Relaxed structures from a DFT study of Ni(acac)2 adsorbed on Al/Ni-terminated NiAl(110) precovered with 21.9 Ni per nm²

They can include metastable forms and reference structures, such as a clean host or a free molecule. Learned potentials proposed many of the starting structures, and made any amorphous part.

A slab (Al56C10H14Ni93O4), relaxed in rev-vdW-DF2 with the first 56 atoms held:
177
Lattice="14.112 0 0 -4.704 11.6418 0 0 0 25" pbc="T T F"
Ni 0 0 6
Ni 7.056 0 6
Al 4.704 0.832 6
Al 11.76 0.832 6
Ni 2.352 1.663 6
Ni 9.408 1.663 6
Al 0 2.495 6
Al 7.056 2.495 6
Ni 4.704 3.326 6
Ni 11.76 3.326 6
Al 2.352 4.158 6
Al 9.408 4.158 6
Ni 0 4.989 6
Ni 7.056 4.989 6
Al -2.352 5.821 6
Al 4.704 5.821 6
Ni 2.352 6.652 6
Ni 9.408 6.652 6
Al 0 7.484 6
Al 7.056 7.484 6
Ni -2.352 8.316 6
Ni 4.704 8.316 6
Al 2.352 9.147 6
Al 9.408 9.147 6
Ni 0 9.979 6
Ni 7.056 9.979 6
Al -2.352 10.81 6
Al 4.704 10.81 6
Ni 3.528 0 8.037
Ni 10.584 0 8.037
Al 1.176 0.832 8.037
Al 8.232 0.832 8.037
Ni 5.88 1.663 8.037
Ni 12.936 1.663 8.037
Al 3.528 2.495 8.037
Al 10.584 2.495 8.037
Ni 1.176 3.326 8.037
Ni 8.232 3.326 8.037
Al -1.176 4.158 8.037
Al 5.88 4.158 8.037
Ni 3.528 4.989 8.037
Ni 10.584 4.989 8.037
Al 1.176 5.821 8.037
Al 8.232 5.821 8.037
Ni -1.176 6.652 8.037
Ni 5.88 6.652 8.037
Al 3.528 7.484 8.037
Al 10.584 7.484 8.037
Ni 1.176 8.316 8.037
Ni 8.232 8.316 8.037
Al -1.176 9.147 8.037
Al 5.88 9.147 8.037
Ni -3.528 9.979 8.037
Ni 3.528 9.979 8.037
Al 1.176 10.81 8.037
Al 8.232 10.81 8.037
Al 11.767 0.819 10.048
Al -0.019 2.467 10.023
Ni 4.692 3.333 9.995
Ni 11.772 3.319 9.995
Al 2.371 4.185 10.023
Al 4.697 5.833 10.048
Al -0.009 7.472 10.035
Al -2.343 10.822 10.035
Ni 0.014 0.01 10.136
Al 4.739 0.824 10.092
Ni 2.333 1.643 10.077
Ni 9.372 1.671 10.086
Al 7.004 2.43 10.056
Al 9.46 4.222 10.056
Ni 0.019 5.008 10.077
Ni 7.092 4.981 10.086
Al 11.725 5.827 10.092
Ni 2.338 6.642 10.136
Ni 9.38 6.657 10.115
Al 7.036 7.464 10.052
Ni -2.324 8.347 10.098
Ni 4.727 8.346 10.146
Al 2.362 9.135 10.068
Al 9.398 9.158 10.068
Ni -0.028 9.947 10.098
Ni 7.033 9.947 10.146
Al 4.724 10.829 10.052
Ni 2.38 11.637 10.115
Ni 1.176 3.326 11.847
Ni 8.232 3.326 11.817
Ni 3.513 0.006 11.985
Ni 10.611 0.023 11.998
Ni 12.882 1.705 12.031
Al 3.52 2.484 12.004
Al 10.578 2.596 11.994
Al 5.887 4.055 11.994
Al -1.167 4.168 12.004
Ni 3.583 4.946 12.031
Ni -1.161 6.646 11.986
Ni 5.854 6.628 11.998
Ni 1.139 8.182 11.982
Ni 8.187 8.195 11.99
Ni -3.49 10.111 11.982
Ni 3.573 10.098 11.99
Al 3.526 7.527 12.137
Al 10.582 7.608 12.058
Al 1.178 10.685 12.058
Al 8.234 10.766 12.137
Al 1.145 0.927 12.383
Al 8.293 0.994 12.419
Ni 5.789 1.47 12.45
Ni 10.676 5.181 12.45
Al 1.207 5.724 12.383
Al 8.172 5.657 12.419
Al -1.176 9.147 12.416
Al 5.88 9.146 12.455
Ni 7.086 3.153 13.926
Ni 4.713 3.284 13.91
Ni 11.752 3.367 13.91
Ni 9.379 3.497 13.925
Ni 0.023 3.28 13.969
Ni 2.33 3.37 13.97
Ni 9.393 6.987 13.985
Ni 2.368 11.305 13.984
Ni 3.483 1.385 14.133
Ni 10.53 1.432 14.064
Ni 5.935 5.219 14.064
Ni -1.13 5.265 14.133
Ni -2.335 7.16 14.085
Ni 7.058 7.213 14.057
Ni 0.013 7.258 14.075
Ni -3.548 9.054 14.14
Ni 1.196 9.238 14.139
Ni -2.364 11.034 14.075
Ni -0.016 11.132 14.085
Ni 4.703 11.079 14.056
Ni 2.32 7.188 14.15
Ni 4.734 7.207 14.179
Ni 8.241 9.137 14.182
Ni 3.52 9.155 14.182
Ni 7.027 11.086 14.179
Ni 9.441 11.104 14.15
Ni 12.919 1.39 14.418
Ni 3.546 5.26 14.418
Ni 1.204 1.404 14.712
Ni 1.148 5.247 14.712
Ni -1.176 9.146 14.741
Ni 5.88 9.146 14.795
Ni 5.788 1.408 15.041
Ni 8.358 1.442 15.006
Ni 8.106 5.208 15.007
Ni 10.676 5.242 15.041
H 9.127 7.695 16.825
H 2.636 10.594 16.821
C 6.588 0.972 16.904
O 7.838 1.503 16.905
O 8.628 5.144 16.906
C 9.878 5.674 16.905
C 5.411 1.779 17.021
H 12.324 1.753 17.043
Ni 8.233 3.323 16.976
H 4.139 4.891 17.048
C 11.055 4.866 17.02
H 4.473 1.262 17.238
O 9.985 2.737 17.224
C 5.427 3.189 17.225
H -0.917 3.313 17.223
H 3.27 3.33 17.227
C 11.038 3.456 17.224
O 6.48 3.909 17.226
H -2.119 5.382 17.238
H 10.877 7.571 17.162
H 0.887 10.715 17.159
C 1.866 11.175 17.347
C 9.898 7.112 17.35
C 12.317 2.736 17.539
C 4.148 3.908 17.543
H 9.681 7.146 18.433
H 2.083 11.14 18.43
H 12.367 2.561 18.627
H 4.099 4.081 18.631

A slab (Al56C10H14Ni93O4), relaxed in rev-vdW-DF2 with the first 56 atoms held:
177
Lattice="14.112 0 0 -4.704 11.6418 0 0 0 25" pbc="T T F"
Ni 0 0 6
Ni 7.056 0 6
Al 4.704 0.832 6
Al 11.76 0.832 6
Ni 2.352 1.663 6
Ni 9.408 1.663 6
Al 0 2.495 6
Al 7.056 2.495 6
Ni 4.704 3.326 6
Ni 11.76 3.326 6
Al 2.352 4.158 6
Al 9.408 4.158 6
Ni 0 4.989 6
Ni 7.056 4.989 6
Al -2.352 5.821 6
Al 4.704 5.821 6
Ni 2.352 6.652 6
Ni 9.408 6.652 6
Al 0 7.484 6
Al 7.056 7.484 6
Ni -2.352 8.316 6
Ni 4.704 8.316 6
Al 2.352 9.147 6
Al 9.408 9.147 6
Ni 0 9.979 6
Ni 7.056 9.979 6
Al -2.352 10.81 6
Al 4.704 10.81 6
Ni 3.528 0 8.037
Ni 10.584 0 8.037
Al 1.176 0.832 8.037
Al 8.232 0.832 8.037
Ni 5.88 1.663 8.037
Ni 12.936 1.663 8.037
Al 3.528 2.495 8.037
Al 10.584 2.495 8.037
Ni 1.176 3.326 8.037
Ni 8.232 3.326 8.037
Al -1.176 4.158 8.037
Al 5.88 4.158 8.037
Ni 3.528 4.989 8.037
Ni 10.584 4.989 8.037
Al 1.176 5.821 8.037
Al 8.232 5.821 8.037
Ni -1.176 6.652 8.037
Ni 5.88 6.652 8.037
Al 3.528 7.484 8.037
Al 10.584 7.484 8.037
Ni 1.176 8.316 8.037
Ni 8.232 8.316 8.037
Al -1.176 9.147 8.037
Al 5.88 9.147 8.037
Ni -3.528 9.979 8.037
Ni 3.528 9.979 8.037
Al 1.176 10.81 8.037
Al 8.232 10.81 8.037
Al 11.767 0.806 10.048
Al -0.028 2.461 9.983
Ni 4.71 3.325 9.989
Ni 11.749 3.316 10
Al 9.441 4.207 10.038
Al -0.023 7.468 10.031
Al -2.345 10.832 10.047
Al 4.729 10.823 10.045
Al 4.735 0.828 10.101
Ni 2.347 1.665 10.075
Ni 9.361 1.657 10.083
Al 7.013 2.438 10.08
Al 2.405 4.215 10.067
Ni 0.049 5.008 10.072
Ni 7.061 4.977 10.088
Al 4.67 5.817 10.092
Al 11.739 5.831 10.057
Ni 2.326 6.648 10.104
Ni 9.393 6.667 10.118
Al 7.046 7.47 10.052
Ni 4.734 8.341 10.107
Ni -2.331 8.351 10.117
Al 2.352 9.14 10.059
Al 9.41 9.171 10.078
Ni -0.033 9.947 10.102
Ni 2.375 11.637 10.111
Ni 0.025 0.016 10.153
Ni 7.041 9.95 10.159
Ni 1.148 3.278 11.792
Ni 8.258 3.354 11.857
Ni 3.495 0.03 12.001
Ni 12.925 1.698 11.993
Al 10.574 2.498 11.998
Al 3.52 2.572 12.001
Al -1.184 4.15 11.963
Al 5.889 4.069 12.023
Ni -1.189 6.643 11.985
Ni 5.866 6.623 11.989
Ni 1.123 8.14 11.972
Ni 8.207 8.244 11.99
Ni -3.492 10.132 12.013
Ni 3.581 10.096 11.977
Ni 5.909 11.639 12.011
Ni 10.612 5.028 12.146
Al 3.52 7.593 12.063
Al 10.596 7.571 12.098
Al 1.176 10.673 12.052
Al 8.25 10.795 12.182
Al 8.235 0.941 12.345
Al 8.213 5.765 12.291
Al 1.149 5.613 12.429
Al 5.896 9.139 12.444
Al -1.18 9.153 12.393
Ni 5.726 1.476 12.472
Ni 3.683 5.151 12.471
Al 1.163 0.982 12.562
Ni 0.043 3.245 13.879
Ni 11.76 3.309 13.875
Ni 2.331 3.505 13.883
Ni 7.058 3.155 13.955
Ni 4.704 3.292 13.977
Ni 9.396 3.331 13.981
Ni 2.321 6.976 13.996
Ni 2.361 11.196 14.01
Ni 3.461 1.419 14.092
Ni 10.567 1.351 14.118
Ni -1.13 5.231 14.07
Ni 5.907 5.204 14.126
Ni 4.688 7.113 14.098
Ni 9.381 7.093 14.052
Ni 0.007 7.21 14.051
Ni 7.046 7.202 14.052
Ni 3.493 9.056 14.141
Ni 1.191 9.157 14.124
Ni 4.697 11 14.062
Ni -2.347 11.056 14.116
Ni -0.005 11.122 14.073
Ni -2.329 7.156 14.161
Ni -3.521 9.075 14.169
Ni 8.248 9.141 14.209
Ni 7.023 11.032 14.225
Ni 9.471 11.114 14.223
Ni 12.937 1.356 14.369
Ni 8.181 5.18 14.612
Ni 10.604 5.203 14.616
Ni 8.311 1.366 14.731
Ni -1.159 9.135 14.71
Ni 5.842 9.071 14.779
Ni 5.845 1.379 15.003
Ni 1.247 1.456 14.978
Ni 3.591 5.179 15.011
Ni 1.045 5.231 15.072
H 13.131 1.82 16.832
O 1.475 2.511 16.787
O 3.107 4.825 16.843
Ni 3.309 2.964 16.926
C 1.907 5.473 16.9
H 2.831 7.423 16.938
C 5.93 1.193 17.049
C 0.506 3.362 17.03
C 0.671 4.758 17.064
C 4.665 0.545 17.227
H 6.818 0.585 17.243
O 3.541 1.151 17.237
H 12.467 3.448 17.182
H 7.499 4.188 17.154
H 0.791 10.196 17.159
H -1.008 10.272 17.191
C 6.057 2.604 17.266
H 8.221 2.553 17.306
O 5.068 3.411 17.308
H 1.081 7.426 17.294
C -0.817 2.757 17.388
H -0.196 5.342 17.382
C 2.021 6.877 17.441
C 7.39 3.198 17.621
C -0.079 10.725 17.569
H -0.81 2.51 18.464
H 2.249 6.827 18.521
H 7.43 3.331 18.716
H -0.073 10.627 18.668

A slab (Al56C10H14Ni93O4), relaxed in rev-vdW-DF2 with the first 56 atoms held:
177
Lattice="14.112 0 0 -4.704 11.6418 0 0 0 25" pbc="T T F"
Ni 0 0 6
Ni 7.056 0 6
Al 4.704 0.832 6
Al 11.76 0.832 6
Ni 2.352 1.663 6
Ni 9.408 1.663 6
Al 0 2.495 6
Al 7.056 2.495 6
Ni 4.704 3.326 6
Ni 11.76 3.326 6
Al 2.352 4.158 6
Al 9.408 4.158 6
Ni 0 4.989 6
Ni 7.056 4.989 6
Al -2.352 5.821 6
Al 4.704 5.821 6
Ni 2.352 6.652 6
Ni 9.408 6.652 6
Al 0 7.484 6
Al 7.056 7.484 6
Ni -2.352 8.316 6
Ni 4.704 8.316 6
Al 2.352 9.147 6
Al 9.408 9.147 6
Ni 0 9.979 6
Ni 7.056 9.979 6
Al -2.352 10.81 6
Al 4.704 10.81 6
Ni 3.528 0 8.037
Ni 10.584 0 8.037
Al 1.176 0.832 8.037
Al 8.232 0.832 8.037
Ni 5.88 1.663 8.037
Ni 12.936 1.663 8.037
Al 3.528 2.495 8.037
Al 10.584 2.495 8.037
Ni 1.176 3.326 8.037
Ni 8.232 3.326 8.037
Al -1.176 4.158 8.037
Al 5.88 4.158 8.037
Ni 3.528 4.989 8.037
Ni 10.584 4.989 8.037
Al 1.176 5.821 8.037
Al 8.232 5.821 8.037
Ni -1.176 6.652 8.037
Ni 5.88 6.652 8.037
Al 3.528 7.484 8.037
Al 10.584 7.484 8.037
Ni 1.176 8.316 8.037
Ni 8.232 8.316 8.037
Al -1.176 9.147 8.037
Al 5.88 9.147 8.037
Ni -3.528 9.979 8.037
Ni 3.528 9.979 8.037
Al 1.176 10.81 8.037
Al 8.232 10.81 8.037
Al 7.066 2.505 10.035
Al 2.36 4.143 10.048
Al 4.687 5.792 10.023
Ni 2.365 6.644 9.994
Ni 9.397 6.658 9.995
Al 7.076 7.511 10.024
Al 9.402 9.158 10.049
Al 4.696 10.797 10.035
Ni 0.024 0.03 10.145
Ni 7.085 0.03 10.099
Al 4.695 0.841 10.069
Al 11.771 0.819 10.068
Ni 2.33 1.63 10.146
Ni 9.381 1.63 10.098
Al 0.021 2.513 10.052
Ni 4.719 3.335 10.137
Ni 11.789 3.32 10.116
Al 9.444 4.149 10.092
Ni -0.035 4.995 10.085
Ni 7.039 4.968 10.077
Al 11.709 5.755 10.056
Al 0.053 7.547 10.056
Ni -2.315 8.306 10.086
Ni 4.725 8.333 10.077
Al 2.318 9.152 10.091
Ni -0.027 9.981 10.115
Ni 7.043 9.967 10.136
Al -2.371 10.789 10.052
Ni -1.174 6.649 11.817
Ni 5.882 6.649 11.847
Ni 5.919 1.793 11.983
Ni 12.983 1.78 11.99
Ni 1.204 3.346 11.998
Ni 8.219 3.329 11.986
Ni 3.476 5.03 12.028
Al 8.226 5.808 12.003
Al 1.171 5.919 11.993
Al 10.593 7.379 11.994
Al 3.538 7.492 12.002
Ni 8.288 8.271 12.033
Ni -3.551 9.952 11.999
Ni 3.544 9.97 11.985
Ni -1.219 11.518 11.991
Ni 5.845 11.506 11.982
Al 3.532 2.449 12.138
Al 10.588 2.367 12.058
Al 1.175 10.931 12.059
Al 8.232 10.852 12.136
Al 8.234 0.828 12.416
Al -1.113 4.318 12.42
Al 5.85 4.251 12.383
Ni 10.495 4.794 12.449
Ni 1.269 8.503 12.448
Al -1.235 8.979 12.422
Al 5.912 9.048 12.382
Al 1.178 0.828 12.456
Ni -2.32 6.476 13.925
Ni 9.419 6.607 13.909
Ni 2.347 6.688 13.907
Ni -0.027 6.819 13.925
Ni 11.778 2.986 13.985
Ni 4.73 6.602 13.968
Ni 7.036 6.693 13.969
Ni -0.012 10.308 13.988
Ni 5.863 0.734 14.14
Ni 10.607 0.919 14.139
Ni 7.046 2.715 14.075
Ni 0.001 2.759 14.057
Ni 9.394 2.813 14.085
Ni 8.189 4.708 14.132
Ni 1.123 4.754 14.063
Ni 10.644 8.541 14.065
Ni 3.577 8.587 14.131
Ni -2.347 10.535 14.059
Ni 2.372 10.482 14.086
Ni 7.027 10.51 14.148
Ni 4.72 10.581 14.075
Ni 3.539 0.817 14.184
Ni 12.93 0.835 14.181
Ni 2.325 2.765 14.18
Ni 4.739 2.783 14.152
Ni 9.441 10.528 14.178
Ni 3.514 4.711 14.413
Ni 8.253 8.582 14.421
Ni 8.235 0.826 14.741
Ni 5.911 4.726 14.712
Ni 5.855 8.569 14.711
Ni 1.178 0.826 14.796
Ni 10.493 4.732 15.041
Ni -1.048 4.764 15.007
Ni -1.297 8.53 15.012
Ni 1.275 8.56 15.039
H 12.022 2.273 16.826
H -0.242 11.005 16.84
C 11.285 4.299 16.904
O -1.574 4.821 16.906
O -0.76 8.457 16.908
C 0.494 8.979 16.906
C 10.113 5.115 17.019
Ni -1.167 6.639 16.976
C 1.665 8.161 17.013
H 8.847 8.217 17.002
H 2.906 5.032 17.054
H 10.273 2.409 17.163
H 9.171 4.605 17.236
O 0.582 6.04 17.222
C 10.139 6.524 17.225
H 3.795 6.587 17.201
C 1.639 6.751 17.218
O -2.915 7.236 17.227
H 2.609 8.669 17.229
H 1.508 10.866 17.171
H 7.981 6.666 17.265
C 11.256 2.861 17.351
C 0.525 10.414 17.36
C 2.914 6.023 17.534
C 8.866 7.255 17.539
H 11.473 2.827 18.433
H 0.312 10.443 18.443
H 2.971 5.865 18.624
H 8.841 7.478 18.619

A slab (Al56C10H14Ni93O4), relaxed in rev-vdW-DF2 with the first 56 atoms held:
177
Lattice="14.112 0 0 -4.704 11.6418 0 0 0 25" pbc="T T F"
Ni 0 0 6
Ni 7.056 0 6
Al 4.704 0.832 6
Al 11.76 0.832 6
Ni 2.352 1.663 6
Ni 9.408 1.663 6
Al 0 2.495 6
Al 7.056 2.495 6
Ni 4.704 3.326 6
Ni 11.76 3.326 6
Al 2.352 4.158 6
Al 9.408 4.158 6
Ni 0 4.989 6
Ni 7.056 4.989 6
Al -2.352 5.821 6
Al 4.704 5.821 6
Ni 2.352 6.652 6
Ni 9.408 6.652 6
Al 0 7.484 6
Al 7.056 7.484 6
Ni -2.352 8.316 6
Ni 4.704 8.316 6
Al 2.352 9.147 6
Al 9.408 9.147 6
Ni 0 9.979 6
Ni 7.056 9.979 6
Al -2.352 10.81 6
Al 4.704 10.81 6
Ni 3.528 0 8.037
Ni 10.584 0 8.037
Al 1.176 0.832 8.037
Al 8.232 0.832 8.037
Ni 5.88 1.663 8.037
Ni 12.936 1.663 8.037
Al 3.528 2.495 8.037
Al 10.584 2.495 8.037
Ni 1.176 3.326 8.037
Ni 8.232 3.326 8.037
Al -1.176 4.158 8.037
Al 5.88 4.158 8.037
Ni 3.528 4.989 8.037
Ni 10.584 4.989 8.037
Al 1.176 5.821 8.037
Al 8.232 5.821 8.037
Ni -1.176 6.652 8.037
Ni 5.88 6.652 8.037
Al 3.528 7.484 8.037
Al 10.584 7.484 8.037
Ni 1.176 8.316 8.037
Ni 8.232 8.316 8.037
Al -1.176 9.147 8.037
Al 5.88 9.147 8.037
Ni -3.528 9.979 8.037
Ni 3.528 9.979 8.037
Al 1.176 10.81 8.037
Al 8.232 10.81 8.037
Al 4.711 0.805 10.047
Al 7.028 2.46 9.983
Ni 4.694 3.315 10
Ni 11.766 3.324 9.989
Al 2.386 4.206 10.038
Al 7.033 7.467 10.031
Al -2.327 10.822 10.045
Al 4.711 10.832 10.047
Al 11.791 0.827 10.101
Ni 2.305 1.655 10.082
Ni 9.403 1.663 10.074
Al -0.042 2.437 10.079
Al 9.462 4.214 10.067
Ni 0.006 4.975 10.088
Ni 7.105 5.007 10.072
Al 4.684 5.83 10.058
Al 11.726 5.816 10.092
Ni 9.383 6.647 10.104
Ni 2.338 6.666 10.117
Al -0.01 7.468 10.052
Ni -2.322 8.34 10.107
Ni 4.726 8.35 10.116
Al 9.408 9.138 10.059
Al 2.355 9.169 10.078
Ni 7.023 9.946 10.101
Ni -4.681 11.635 10.112
Ni 7.081 0.015 10.153
Ni -0.014 9.948 10.158
Ni 8.205 3.276 11.792
Ni 1.203 3.352 11.857
Ni 10.552 0.029 12.001
Ni 5.87 1.697 11.992
Al 3.519 2.497 11.997
Al 10.577 2.569 12.001
Al -1.166 4.067 12.024
Al 5.873 4.148 11.963
Ni -1.189 6.62 11.99
Ni 5.869 6.641 11.985
Ni 8.179 8.137 11.973
Ni 1.152 8.242 11.99
Ni -3.475 10.093 11.977
Ni 3.564 10.129 12.012
Ni -1.146 11.636 12.01
Ni 3.557 5.027 12.148
Al 3.541 7.569 12.097
Al 10.577 7.59 12.064
Al 8.232 10.67 12.053
Al 1.194 10.793 12.182
Al 1.18 0.938 12.345
Al 1.157 5.763 12.29
Al 8.205 5.61 12.43
Al -1.16 9.137 12.444
Al 5.876 9.151 12.391
Ni 12.785 1.473 12.472
Ni 10.739 5.147 12.47
Al 8.219 0.98 12.561
Ni 7.1 3.241 13.879
Ni 4.705 3.305 13.875
Ni 9.387 3.5 13.883
Ni 0.003 3.151 13.955
Ni 2.342 3.327 13.98
Ni 11.761 3.286 13.974
Ni 9.378 6.971 13.997
Ni 2.326 7.087 14.05
Ni 9.417 11.193 14.011
Ni 3.512 1.347 14.116
Ni 10.515 1.415 14.095
Ni -1.148 5.199 14.127
Ni 5.929 5.226 14.072
Ni -2.368 7.108 14.098
Ni -0.009 7.197 14.052
Ni 7.065 7.205 14.053
Ni -3.562 9.052 14.141
Ni 8.248 9.153 14.126
Ni -2.359 10.996 14.062
Ni 4.709 11.052 14.114
Ni 7.051 11.119 14.073
Ni 4.729 7.151 14.159
Ni 1.193 9.136 14.21
Ni 3.535 9.07 14.168
Ni -0.033 11.027 14.225
Ni 2.415 11.108 14.222
Ni 5.881 1.351 14.365
Ni 1.126 5.175 14.613
Ni 3.549 5.199 14.618
Ni 1.257 1.362 14.73
Ni 5.897 9.13 14.708
Ni -1.214 9.066 14.779
Ni 8.3 1.449 14.979
Ni 12.901 1.376 15.007
Ni 10.649 5.171 15.011
Ni 8.105 5.226 15.075
H 6.038 1.839 16.823
O 8.505 2.489 16.786
O 10.174 4.774 16.837
Ni 10.346 2.909 16.919
C 8.985 5.442 16.902
C 12.925 1.077 17.042
C 7.549 3.355 17.03
H 9.946 7.374 16.958
H 0.455 4.038 17.131
C 7.738 4.748 17.066
H 13.8 0.449 17.227
C 11.647 0.461 17.24
O 10.539 1.092 17.247
C 13.086 2.488 17.236
H 5.4 3.475 17.186
H 7.727 10.093 17.172
H 5.93 10.21 17.227
H 1.138 2.388 17.287
O 12.115 3.32 17.286
H 8.193 7.408 17.301
C 6.218 2.77 17.386
H 6.882 5.346 17.389
C 9.122 6.841 17.452
C 0.32 3.052 17.598
C 6.873 10.644 17.589
H 6.223 2.514 18.46
H 9.341 6.78 18.533
H 0.357 3.183 18.693
H 6.893 10.55 18.689
